Relaxed structures: F-43m CdTe(100) on Fm-3m PbS(100)

4 cells of CdTe(100) on 5 of PbS(100), with [01-1] along [01-3]; the film is strained by +1.8% and +1.8% in the plane and −2.6% along its normal. The learned potential PET-MAD placed the film on the substrate, for up to three pairs of terminations. DFT then relaxed up to 6 Å on each side of the interface, with the rest of the substrate held and the rest of the film rigid, and the same atoms of each slab alone.

The strained slab of F-43m CdTe(100) alone (28 Cd and 28 Te atoms), relaxed in r2SCAN+rVV10:
56
Lattice="4.2033 8.4066 0 -8.4066 4.2033 0 0 0 33.6" pbc="T T F"
Cd -1.016 3.319 7.181
Te -3.38 4.508 7.195
Te -7.054 6.344 7.194
Te 2.925 6.61 7.195
Te -0.748 8.446 7.194
Cd -3.116 9.628 7.181
Cd 0.04 0.171 8.832
Cd -4.165 2.273 8.831
Cd 2.14 4.374 8.831
Cd -2.062 6.476 8.832
Te -2.055 1.237 10.445
Te -6.273 3.309 10.445
Te 0.032 5.411 10.445
Te -4.157 7.542 10.444
Cd -1.009 3.323 12.028
Cd -5.212 5.425 12.028
Cd 1.093 7.526 12.028
Cd -3.111 9.628 12.028
Te 1.093 2.272 13.618
Te -3.111 4.374 13.618
Te 3.194 6.476 13.618
Te -1.009 8.577 13.618
Cd 0.042 0.171 15.208
Cd -4.162 2.272 15.208
Cd 2.143 4.374 15.208
Cd -2.06 6.476 15.208
Te -2.06 1.221 16.797
Te -6.263 3.323 16.797
Te 0.042 5.425 16.797
Te -4.162 7.526 16.797
Cd -1.009 3.323 18.387
Cd -5.212 5.425 18.387
Cd 1.093 7.526 18.387
Cd -3.111 9.628 18.387
Te 1.093 2.272 19.977
Te -3.111 4.374 19.977
Te 3.194 6.476 19.977
Te -1.009 8.577 19.977
Cd 0.042 0.171 21.567
Cd -4.162 2.272 21.567
Cd 2.143 4.374 21.567
Cd -2.06 6.476 21.567
Te -2.073 1.229 23.152
Te -6.251 3.317 23.151
Te 0.054 5.419 23.151
Te -4.175 7.534 23.152
Cd -1.009 3.323 24.763
Cd -5.217 5.426 24.761
Cd 1.088 7.528 24.761
Cd -3.111 9.628 24.763
Te 0.965 2.026 26.404
Cd -4.161 2.282 26.399
Cd 2.144 4.384 26.399
Te -2.983 4.639 26.397
Te 3.322 6.74 26.397
Te -1.136 8.331 26.404

The interface (28 Cd, 40 Pb, 40 S and 28 Te atoms), relaxed in r2SCAN+rVV10:
136
Lattice="4.2033 8.4066 0 -8.4066 4.2033 0 0 0 60.48" pbc="T T F"
Pb -2.097 2.104 6.904
Pb -6.3 6.307 6.904
Pb -2.097 6.307 6.904
Pb 2.106 6.307 6.904
Pb -2.097 10.511 6.904
S -8.4 4.211 6.951
S -4.197 4.211 6.951
S 0.006 4.211 6.951
S -4.197 8.414 6.951
S 0.006 8.414 6.951
S -2.096 2.099 9.682
Pb -4.201 4.201 9.725
Pb 0.003 4.201 9.725
S -6.3 6.302 9.682
S -2.096 6.302 9.682
S 2.107 6.302 9.682
Pb -4.201 8.404 9.725
Pb 0.003 8.404 9.725
S -2.096 10.505 9.682
Pb -4.201 12.607 9.725
S 0 0 12.834
Pb -2.102 2.102 12.834
S -4.203 4.203 12.834
S 0 4.203 12.834
Pb -6.305 6.305 12.834
Pb -2.102 6.305 12.834
Pb 2.102 6.305 12.834
S -4.203 8.407 12.834
S 0 8.407 12.834
Pb -2.102 10.508 12.834
Pb 0 0 15.807
S -2.102 2.102 15.807
Pb -4.203 4.203 15.807
Pb 0 4.203 15.807
S -6.305 6.305 15.807
S -2.102 6.305 15.807
S 2.102 6.305 15.807
Pb -4.203 8.407 15.807
Pb 0 8.407 15.807
S -2.102 10.508 15.807
S 0 0 18.779
Pb -2.102 2.102 18.779
S -4.203 4.203 18.779
S 0 4.203 18.779
Pb -6.305 6.305 18.779
Pb -2.102 6.305 18.779
Pb 2.102 6.305 18.779
S -4.203 8.407 18.779
S 0 8.407 18.779
Pb -2.102 10.508 18.779
Pb 0 0 21.751
S -2.102 2.102 21.751
Pb -4.203 4.203 21.751
Pb 0 4.203 21.751
S -6.305 6.305 21.751
S -2.102 6.305 21.751
S 2.102 6.305 21.751
Pb -4.203 8.407 21.751
Pb 0 8.407 21.751
S -2.102 10.508 21.751
Pb -2.103 2.114 24.803
Pb -6.294 6.31 24.834
Pb -2.107 6.301 24.843
Pb 2.107 6.3 24.815
S -4.195 8.412 24.835
Pb -2.102 10.508 24.83
S -8.397 4.219 24.862
S -4.198 4.213 24.863
S 0.012 4.223 24.857
S 0.006 8.419 24.87
S -2.066 2.147 27.57
S -6.288 6.324 27.634
S 2.121 6.349 27.599
Pb 4.193 8.385 27.639
S -2.098 10.536 27.627
Pb -4.237 4.148 27.69
Pb -0.004 4.191 27.666
S -2.076 6.338 27.669
Pb -4.203 8.366 27.669
Pb -0.02 8.368 27.655
Te -3.405 2.093 30.692
Te -6.147 8.675 30.651
Cd -2.97 3.792 32.735
Cd 3.011 6.062 32.687
Cd -6.635 6.996 32.692
Cd -0.584 9.321 32.681
Te -2.954 9.72 34.129
Te -0.602 3.324 34.214
Te -4.835 5.393 34.161
Te 1.252 7.637 34.197
Cd -1.738 1.247 35.775
Cd -5.995 3.338 35.776
Cd 0.337 5.484 35.787
Cd -3.841 7.547 35.766
Te -3.863 2.303 37.36
Te -8.066 4.404 37.36
Te -1.761 6.506 37.36
Te -5.964 8.608 37.36
Cd -2.812 4.404 38.95
Cd -7.015 6.506 38.95
Cd -0.71 8.608 38.95
Cd -4.914 10.709 38.95
Te -0.71 3.353 40.54
Te -4.914 5.455 40.54
Te 1.391 7.557 40.54
Te -2.812 9.659 40.54
Cd -1.761 1.252 42.13
Cd -5.964 3.353 42.13
Cd 0.341 5.455 42.13
Cd -3.863 7.557 42.13
Te -3.863 2.303 43.719
Te -8.066 4.404 43.719
Te -1.761 6.506 43.719
Te -5.964 8.608 43.719
Cd -2.812 4.404 45.309
Cd -7.015 6.506 45.309
Cd -0.71 8.608 45.309
Cd -4.914 10.709 45.309
Te -0.71 3.353 46.899
Te -4.914 5.455 46.899
Te 1.391 7.557 46.899
Te -2.812 9.659 46.899
Cd -1.77 1.229 48.48
Cd -5.955 3.375 48.476
Cd 0.349 5.477 48.476
Cd -3.872 7.534 48.48
Te -3.859 2.318 50.085
Te -8.059 4.413 50.089
Te -1.754 6.514 50.089
Te -5.96 8.623 50.085
Cd 0.84 2.601 51.546
Cd -1.262 8.906 51.546
Cd -2.255 4.144 51.553
Cd -4.356 10.449 51.553
Te -0.741 3.302 53.602
Te -2.843 9.607 53.602

The strained slab of F-43m CdTe(100) alone (28 Cd and 28 Te atoms), relaxed in r2SCAN+rVV10:
56
Lattice="4.2033 8.4066 0 -8.4066 4.2033 0 0 0 36" pbc="T T F"
Te -3.872 2.327 6.521
Te -5.974 8.633 6.521
Cd -3.083 3.865 8.562
Cd -6.735 7.082 8.562
Cd -0.427 9.183 8.563
Cd -5.182 10.169 8.562
Te -0.707 3.371 10.047
Te -4.91 5.474 10.042
Te 1.397 7.575 10.042
Te -2.807 9.675 10.047
Cd -1.738 1.258 11.647
Cd -5.978 3.383 11.646
Cd 0.327 5.484 11.647
Cd -3.84 7.562 11.647
Te -3.858 2.318 13.231
Te -8.062 4.42 13.231
Te -1.757 6.522 13.231
Te -5.96 8.623 13.231
Cd -2.807 4.42 14.821
Cd -7.011 6.522 14.821
Cd -0.706 8.623 14.821
Cd -4.909 10.725 14.821
Te -0.706 3.369 16.411
Te -4.909 5.471 16.411
Te 1.396 7.573 16.411
Te -2.807 9.674 16.411
Cd -1.757 1.268 18
Cd -5.96 3.369 18
Cd 0.345 5.471 18
Cd -3.858 7.573 18
Te -3.858 2.318 19.59
Te -8.062 4.42 19.59
Te -1.757 6.522 19.59
Te -5.96 8.623 19.59
Cd -2.807 4.42 21.18
Cd -7.011 6.522 21.18
Cd -0.706 8.623 21.18
Cd -4.909 10.725 21.18
Te -0.706 3.369 22.77
Te -4.909 5.471 22.77
Te 1.396 7.573 22.77
Te -2.807 9.674 22.77
Cd -5.951 3.391 24.347
Cd 0.354 5.492 24.347
Cd -1.766 1.245 24.351
Cd -3.867 7.55 24.351
Te -3.854 2.333 25.955
Te -8.055 4.428 25.959
Te -1.75 6.53 25.959
Te -5.956 8.638 25.955
Cd 0.844 2.617 27.416
Cd -2.25 4.16 27.424
Cd -1.257 8.922 27.416
Cd -4.352 10.465 27.424
Te -0.737 3.318 29.473
Te -2.838 9.623 29.473
